Relaxed point defects in AlSbMgTe (Pca21)

Each is one defect in a periodic cell, named by the atoms that it adds and removes. Nearby atoms may have rearranged, and its site needn't be the most stable one. Unless it was free, the lattice is the bulk crystal's, which may come from another functional.

Zn in place of one Al atom (Al23Mg24Sb24Te24Zn, charge +1), relaxed in r2SCAN+rVV10:
96
Lattice="7.7058 -8.943 0 -7.7058 -8.943 0 0 0 -21.746" pbc="T T T"
Mg -1.852 -14.596 -21.706
Al -1.837 -9.879 -21.734
Al 1.987 -7.929 -21.703
Mg -1.89 -5.629 -21.685
Mg 1.997 -3.233 -21.716
Mg 1.946 -12.144 -21.558
Sb 5.861 -9.959 -19.07
Sb -5.752 -7.777 -19.126
Sb -1.882 -9.911 -19.027
Sb 2.009 -7.763 -18.998
Te -2.082 -14.544 -18.918
Te -2.099 -5.558 -18.896
Te 1.807 -3.189 -18.938
Te 1.689 -12.069 -18.714
Al -3.292 -7.842 -18.172
Mg 0.556 -14.559 -18.062
Mg -3.256 -12.148 -18.086
Mg 4.409 -12.109 -18.059
Al 4.513 -7.898 -18.096
Mg 0.575 -5.542 -18.092
Al 0.645 -0.917 -18.141
Al 0.543 -9.718 -17.974
Sb -3.269 -7.833 -15.524
Sb 0.687 -1.006 -15.484
Sb 4.548 -7.806 -15.429
Te 0.443 -14.544 -15.273
Te -3.359 -12.2 -15.3
Te 4.259 -12.165 -15.268
Te 0.504 -5.459 -15.319
Sb 0.616 -9.864 -15.066
Zn -0.873 -7.559 -14.726
Al -0.667 -16.861 -14.491
Al -4.535 -9.928 -14.525
Mg -4.615 -5.643 -14.471
Mg -0.764 -3.133 -14.477
Al 3.228 -9.848 -14.395
Mg 3.127 -5.629 -14.449
Mg -0.764 -12.213 -14.345
Sb -0.392 -8.285 -12.143
Sb -4.441 -10.085 -11.869
Sb -0.569 -16.915 -11.831
Sb 3.345 -10.113 -11.769
Te -4.558 -5.789 -11.689
Te 3.082 -5.743 -11.659
Te -0.737 -3.367 -11.7
Te -0.744 -12.423 -11.584
Mg -1.841 -5.853 -11.074
Al -1.958 -10.139 -10.926
Al -5.804 -8.038 -10.857
Al 1.966 -8.043 -10.873
Mg -1.98 -14.787 -10.758
Mg 1.962 -12.332 -10.808
Al 5.807 -10.033 -10.81
Mg 1.915 -3.341 -10.819
Sb -2.018 -10.062 -8.239
Sb -5.879 -7.919 -8.191
Sb 1.818 -7.943 -8.204
Te -1.751 -5.754 -8.243
Sb 5.708 -10.075 -8.149
Te -1.82 -14.652 -7.996
Te 2.066 -12.306 -8.032
Te 2.046 -3.342 -8.039
Al -4.513 -9.985 -7.255
Al -0.671 -7.999 -7.261
Mg -4.387 -5.753 -7.265
Al -0.655 -16.929 -7.206
Mg -0.598 -12.249 -7.212
Al 3.201 -10.004 -7.247
Mg 3.224 -5.734 -7.185
Mg -0.616 -3.364 -7.213
Sb -4.551 -10.043 -4.586
Sb 3.153 -10.029 -4.58
Sb -0.707 -7.867 -4.597
Sb -0.7 -16.801 -4.548
Te -4.319 -5.661 -4.469
Te -0.492 -12.232 -4.421
Te 3.348 -5.653 -4.399
Te -0.514 -3.318 -4.417
Al 0.653 -1.01 -3.653
Mg 0.737 -14.607 -3.582
Al 0.661 -9.934 -3.637
Al -3.2 -7.958 -3.643
Al 4.5 -7.948 -3.621
Mg -3.14 -12.207 -3.548
Mg 4.539 -12.214 -3.541
Mg 0.695 -5.692 -3.541
Sb 0.631 -9.983 -0.955
Sb -3.231 -7.84 -0.975
Sb 4.466 -7.849 -0.952
Sb 0.615 -1.053 -0.989
Te 0.824 -14.543 -0.78
Te -3.027 -12.176 -0.753
Te 4.602 -12.183 -0.74
Te 0.793 -5.647 -0.746
Al 5.848 -9.91 -0.004
Al -5.727 -7.914 -0.046

Zn in place of one Al atom (Al47Mg48Sb48Te48Zn, charge -1), relaxed in r2SCAN+rVV10:
192
Lattice="15.4115 -8.943 0 -15.4115 -8.943 0 0 0 -21.746" pbc="T T T"
Mg -1.825 -14.606 -21.709
Mg -5.713 -12.212 -21.694
Mg 1.967 -12.243 -21.712
Mg 9.698 -12.211 -21.693
Al 5.871 -9.931 -21.743
Zn -13.388 -7.987 -21.736
Mg -9.575 -5.7 -21.708
Mg -1.851 -5.663 -21.698
Mg 5.838 -5.659 -21.698
Mg 1.983 -3.231 -21.704
Sb -9.499 -9.993 -19.077
Sb -1.794 -10.002 -19.072
Sb 5.911 -10.008 -19.066
Sb -13.349 -7.87 -19.099
Sb -5.646 -7.875 -19.073
Sb 2.057 -7.874 -19.068
Sb 9.766 -7.875 -19.068
Sb -1.779 -1.065 -19.075
Te -2.022 -14.59 -18.909
Te -5.873 -12.231 -18.906
Te 1.827 -12.234 -18.91
Te 9.539 -12.235 -18.905
Te -9.727 -5.655 -18.908
Te -2.019 -5.647 -18.908
Te 5.684 -5.646 -18.908
Te 1.829 -3.283 -18.906
Mg 0.654 -14.664 -18.083
Mg -3.21 -12.197 -18.082
Mg 4.487 -12.204 -18.086
Al -7.023 -9.935 -18.123
Al 0.697 -9.944 -18.123
Al 8.4 -9.937 -18.121
Al 12.262 -7.951 -18.132
Al -10.903 -7.947 -18.118
Al -3.16 -7.942 -18.12
Al 4.545 -7.943 -18.123
Mg -7.076 -5.691 -18.081
Mg 0.646 -5.678 -18.082
Mg 8.345 -5.689 -18.081
Mg -3.206 -3.236 -18.082
Mg 4.49 -3.234 -18.088
Al 0.717 -0.957 -18.12
Sb -6.994 -10.021 -15.456
Sb 0.711 -10.024 -15.456
Sb 8.42 -10.025 -15.454
Sb -10.839 -7.86 -15.45
Sb -3.142 -7.859 -15.454
Sb 4.562 -7.858 -15.456
Sb 12.277 -7.858 -15.462
Sb 0.706 -1.091 -15.451
Te 0.493 -14.595 -15.279
Te -3.352 -12.227 -15.286
Te 4.353 -12.231 -15.286
Te -7.206 -5.661 -15.284
Te 0.498 -5.658 -15.285
Te 8.204 -5.658 -15.284
Te -3.353 -3.286 -15.285
Te 4.352 -3.279 -15.287
Al -0.645 -16.902 -14.509
Al -12.217 -9.921 -14.508
Al -4.507 -9.93 -14.512
Al 3.201 -9.932 -14.511
Al 10.912 -9.925 -14.513
Al -8.362 -7.958 -14.503
Al -0.652 -7.956 -14.512
Al 7.052 -7.958 -14.511
Mg -4.546 -14.626 -14.443
Mg 3.152 -14.63 -14.44
Mg -8.404 -12.201 -14.441
Mg -0.695 -12.205 -14.438
Mg 7.009 -12.207 -14.441
Mg -4.551 -5.678 -14.441
Mg 3.156 -5.674 -14.442
Mg -0.696 -3.261 -14.435
Sb -0.639 -16.816 -11.845
Sb -12.198 -10.008 -11.844
Sb -4.49 -10.007 -11.848
Sb 3.213 -10.007 -11.846
Sb 10.924 -10.007 -11.848
Sb -8.344 -7.875 -11.841
Sb -0.639 -7.876 -11.848
Sb 7.066 -7.875 -11.847
Te -4.667 -5.673 -11.65
Te -4.666 -14.616 -11.649
Te 3.036 -14.618 -11.646
Te -8.521 -12.207 -11.647
Te -0.813 -12.211 -11.645
Te 6.892 -12.212 -11.647
Te 3.036 -5.672 -11.648
Te -0.815 -3.268 -11.642
Al -9.728 -9.925 -10.864
Al -2.018 -9.929 -10.871
Al 5.687 -9.929 -10.87
Al 13.396 -9.925 -10.866
Al -13.58 -7.958 -10.863
Al -5.872 -7.956 -10.872
Al 1.832 -7.955 -10.87
Al 9.541 -7.957 -10.871
Mg -1.991 -14.617 -10.817
Mg -5.845 -12.209 -10.823
Mg 1.861 -12.213 -10.816
Mg 9.568 -12.21 -10.822
Mg -9.702 -5.676 -10.817
Mg -1.993 -5.674 -10.825
Mg 5.712 -5.671 -10.823
Mg 1.86 -3.264 -10.814
Sb 1.795 -16.822 -8.192
Sb -9.765 -10.006 -8.192
Sb -2.055 -10.01 -8.198
Sb 5.649 -10.008 -8.195
Sb 13.356 -10.006 -8.193
Sb -5.908 -7.88 -8.201
Sb 1.795 -7.88 -8.195
Sb 9.502 -7.88 -8.196
Te -1.83 -14.594 -8.034
Te -5.685 -12.234 -8.037
Te 2.023 -12.237 -8.031
Te 9.727 -12.233 -8.036
Te -9.541 -5.651 -8.033
Te -1.833 -5.654 -8.043
Te 5.873 -5.65 -8.037
Te 2.022 -3.289 -8.031
Al -0.689 -16.888 -7.225
Mg -4.489 -14.634 -7.197
Mg 3.212 -14.639 -7.177
Mg -8.346 -12.191 -7.194
Mg -0.638 -12.195 -7.193
Mg 7.066 -12.196 -7.194
Al -12.25 -9.936 -7.221
Al -4.541 -9.938 -7.241
Al 3.161 -9.941 -7.235
Al 10.871 -9.939 -7.234
Al -8.393 -7.946 -7.24
Al -0.693 -7.946 -7.239
Al 7.014 -7.944 -7.238
Mg -4.492 -5.694 -7.202
Mg 3.211 -5.689 -7.196
Mg -0.64 -3.254 -7.2
Sb -0.703 -16.808 -4.572
Sb -12.274 -10.015 -4.568
Sb -4.558 -10.028 -4.58
Sb 3.143 -10.028 -4.573
Sb 10.852 -10.022 -4.572
Sb -8.419 -7.862 -4.587
Sb -0.706 -7.862 -4.577
Sb 6.995 -7.86 -4.575
Te -4.354 -14.599 -4.411
Te 3.348 -14.607 -4.402
Te -8.203 -12.221 -4.406
Te -0.494 -12.233 -4.415
Te 7.204 -12.227 -4.405
Te -4.354 -5.657 -4.414
Te 3.354 -5.654 -4.408
Te -0.502 -3.293 -4.425
Mg -3.147 -12.206 -3.56
Al -7.048 -9.92 -3.628
Al 0.65 -9.936 -3.626
Al 8.362 -9.93 -3.628
Al -10.895 -7.956 -3.589
Al -3.198 -7.955 -3.631
Al 4.503 -7.953 -3.628
Al 12.223 -7.952 -3.62
Mg -7.012 -5.686 -3.558
Mg 0.696 -5.676 -3.553
Mg 8.403 -5.675 -3.558
Mg -3.151 -3.265 -3.558
Mg 4.545 -3.249 -3.551
Al 0.646 -1.001 -3.595
Mg 0.695 -14.626 -3.502
Mg 4.543 -12.219 -3.549
Sb -7.059 -10.017 -0.967
Sb 0.651 -10.001 -0.965
Sb 8.346 -10.008 -0.968
Sb -10.953 -7.871 -0.956
Sb -3.206 -7.871 -0.968
Sb 4.496 -7.875 -0.967
Sb 12.198 -7.876 -0.96
Sb 0.651 -1.047 -0.963
Te 0.811 -14.615 -0.757
Te -3.047 -12.207 -0.771
Te 4.669 -12.205 -0.762
Te -6.887 -5.669 -0.769
Te 0.825 -5.667 -0.766
Te 8.514 -5.673 -0.77
Te -3.051 -3.266 -0.77
Te 4.674 -3.255 -0.765
Al -9.545 -9.886 -0.017
Al -1.828 -9.93 -0.005
Al 13.61 -9.935 -0.016
Al -5.685 -7.956 -0.005
Al 9.729 -7.953 0
Al 2.02 -7.948 0.002

Zn in place of one Al atom (Al47Mg48Sb48Te48Zn, atomic moments summing to 0.5 μB), relaxed in r2SCAN+rVV10:
192
Lattice="15.4115 -8.943 0 -15.4115 -8.943 0 0 0 -21.746" pbc="T T T"
Mg -1.802 -14.604 -21.708
Mg -5.715 -12.218 -21.686
Mg 1.971 -12.214 -21.702
Mg 9.702 -12.214 -21.692
Al -9.564 -9.961 -21.714
Al -1.836 -9.927 -21.739
Al 5.879 -9.925 -21.737
Zn -13.471 -7.98 -21.707
Al 2.016 -7.955 -21.739
Al 9.741 -7.959 -21.738
Al -5.696 -7.949 -21.727
Mg -9.602 -5.668 -21.678
Mg -1.866 -5.672 -21.691
Mg 5.852 -5.688 -21.687
Mg 1.977 -3.274 -21.698
Sb -1.79 -10.004 -19.066
Sb 5.926 -10.004 -19.064
Sb -13.305 -7.881 -19.092
Sb -5.645 -7.875 -19.057
Sb 2.063 -7.878 -19.066
Sb 9.792 -7.879 -19.066
Sb -1.755 -1.058 -19.079
Sb -9.493 -10.009 -19.044
Te -1.984 -14.593 -18.912
Te -5.863 -12.238 -18.902
Te 1.841 -12.224 -18.909
Te 9.557 -12.231 -18.906
Te -2.017 -5.653 -18.905
Te 5.699 -5.655 -18.902
Te -9.72 -5.649 -18.891
Te 1.843 -3.305 -18.906
Mg 0.687 -14.644 -18.078
Mg -3.195 -12.203 -18.076
Mg 4.497 -12.188 -18.072
Al -7.001 -9.943 -18.104
Al 0.698 -9.938 -18.113
Al 8.414 -9.937 -18.114
Al -10.859 -7.94 -18.077
Al -3.156 -7.946 -18.111
Al 4.55 -7.947 -18.114
Al 12.286 -7.941 -18.122
Mg -7.06 -5.683 -18.069
Mg 0.643 -5.695 -18.071
Mg 8.359 -5.698 -18.072
Mg 4.498 -3.26 -18.065
Mg -3.19 -3.24 -18.08
Al 0.742 -0.991 -18.119
Sb 8.424 -10.025 -15.452
Sb 4.569 -7.861 -15.451
Sb 12.283 -7.861 -15.456
Sb 0.726 -1.079 -15.451
Sb -6.988 -10.028 -15.444
Sb 0.716 -10.026 -15.45
Sb -10.831 -7.861 -15.421
Sb -3.139 -7.859 -15.449
Te 0.509 -14.6 -15.283
Te -3.349 -12.229 -15.284
Te 4.358 -12.227 -15.281
Te -7.203 -5.658 -15.279
Te 0.501 -5.661 -15.281
Te 8.21 -5.661 -15.281
Te -3.346 -3.283 -15.288
Te 4.359 -3.288 -15.274
Al -0.641 -16.898 -14.505
Al -12.201 -9.932 -14.491
Al -4.499 -9.931 -14.503
Al 3.204 -9.93 -14.504
Al 10.914 -9.928 -14.508
Al -8.343 -7.958 -14.491
Al -0.65 -7.959 -14.504
Al 7.057 -7.958 -14.504
Mg -4.543 -14.627 -14.437
Mg 3.162 -14.62 -14.426
Mg -8.396 -12.209 -14.429
Mg -0.692 -12.208 -14.435
Mg 7.014 -12.204 -14.433
Mg -4.545 -5.677 -14.435
Mg 3.158 -5.683 -14.433
Mg -0.689 -3.262 -14.436
Sb -0.639 -16.818 -11.842
Sb -12.197 -10.01 -11.83
Sb -4.493 -10.008 -11.838
Sb 3.214 -10.008 -11.84
Sb 10.923 -10.007 -11.845
Sb -8.343 -7.877 -11.831
Sb -0.642 -7.878 -11.842
Sb 7.066 -7.876 -11.842
Te -4.666 -14.619 -11.646
Te 3.039 -14.618 -11.636
Te -8.517 -12.211 -11.639
Te -0.812 -12.211 -11.643
Te 6.894 -12.211 -11.642
Te -4.67 -5.678 -11.642
Te 3.037 -5.678 -11.643
Te -0.812 -3.268 -11.645
Al -9.724 -9.93 -10.861
Al -2.02 -9.931 -10.866
Al 5.687 -9.929 -10.866
Al 13.394 -9.929 -10.867
Al -13.58 -7.957 -10.863
Al -5.874 -7.957 -10.859
Al 1.83 -7.958 -10.867
Al 9.539 -7.957 -10.869
Mg -1.992 -14.617 -10.818
Mg -5.843 -12.214 -10.816
Mg 1.861 -12.211 -10.814
Mg 9.569 -12.21 -10.817
Mg -9.698 -5.673 -10.814
Mg -1.994 -5.674 -10.822
Mg 5.712 -5.674 -10.817
Mg 1.86 -3.273 -10.814
Sb 1.788 -16.823 -8.19
Sb -9.769 -10.016 -8.187
Sb -2.064 -10.009 -8.19
Sb 5.645 -10.009 -8.191
Sb 13.351 -10.008 -8.194
Sb -5.918 -7.88 -8.178
Sb 1.789 -7.882 -8.192
Sb 9.498 -7.881 -8.194
Te -1.836 -14.593 -8.034
Te -5.689 -12.239 -8.029
Te 2.017 -12.237 -8.028
Te 9.725 -12.234 -8.03
Te -1.84 -5.655 -8.038
Te 5.871 -5.654 -8.03
Te -9.542 -5.648 -8.028
Te 2.015 -3.299 -8.029
Al -0.7 -16.888 -7.237
Mg -4.493 -14.639 -7.197
Mg 3.208 -14.638 -7.193
Mg -8.348 -12.199 -7.193
Mg -0.643 -12.196 -7.197
Mg 7.066 -12.193 -7.193
Al -12.26 -9.944 -7.243
Al -4.552 -9.945 -7.235
Al 3.157 -9.942 -7.238
Al 10.866 -9.939 -7.237
Al -8.416 -7.948 -7.236
Al -0.699 -7.946 -7.24
Al 7.013 -7.947 -7.239
Mg -4.496 -5.69 -7.192
Mg 3.21 -5.696 -7.197
Mg -0.647 -3.256 -7.206
Sb -0.712 -16.803 -4.58
Sb -12.291 -10.041 -4.584
Sb -4.574 -10.024 -4.569
Sb 3.133 -10.027 -4.575
Sb 10.847 -10.024 -4.574
Sb -8.431 -7.866 -4.562
Sb -0.718 -7.863 -4.578
Sb 6.99 -7.863 -4.576
Te -4.358 -14.6 -4.408
Te 3.345 -14.606 -4.405
Te -8.216 -12.237 -4.402
Te -0.508 -12.223 -4.414
Te 7.2 -12.223 -4.402
Te -4.368 -5.66 -4.4
Te 3.346 -5.662 -4.408
Te -0.516 -3.302 -4.424
Mg -3.159 -12.208 -3.556
Mg 4.541 -12.208 -3.556
Al -7.071 -9.941 -3.626
Al 0.643 -9.932 -3.628
Al 8.359 -9.927 -3.629
Al -10.948 -7.972 -3.617
Al -3.207 -7.954 -3.628
Al 4.5 -7.959 -3.63
Al 12.213 -7.953 -3.63
Mg -7.024 -5.676 -3.551
Mg 0.689 -5.683 -3.558
Mg 8.401 -5.686 -3.559
Mg -3.163 -3.264 -3.559
Mg 4.537 -3.267 -3.555
Al 0.622 -1.005 -3.631
Mg 0.684 -14.617 -3.535
Sb -7.076 -10 -0.964
Sb 0.636 -9.997 -0.968
Sb 8.353 -10.008 -0.968
Sb -10.922 -7.91 -0.951
Sb -3.225 -7.878 -0.967
Sb 4.491 -7.882 -0.968
Sb 12.219 -7.865 -0.968
Sb 0.685 -1.068 -0.99
Te 0.851 -14.606 -0.781
Te -3.045 -12.205 -0.767
Te 4.662 -12.195 -0.767
Te -6.913 -5.678 -0.76
Te 0.805 -5.683 -0.77
Te 8.525 -5.68 -0.77
Te -3.031 -3.259 -0.772
Te 4.666 -3.291 -0.765
Al 13.612 -9.92 -0.011
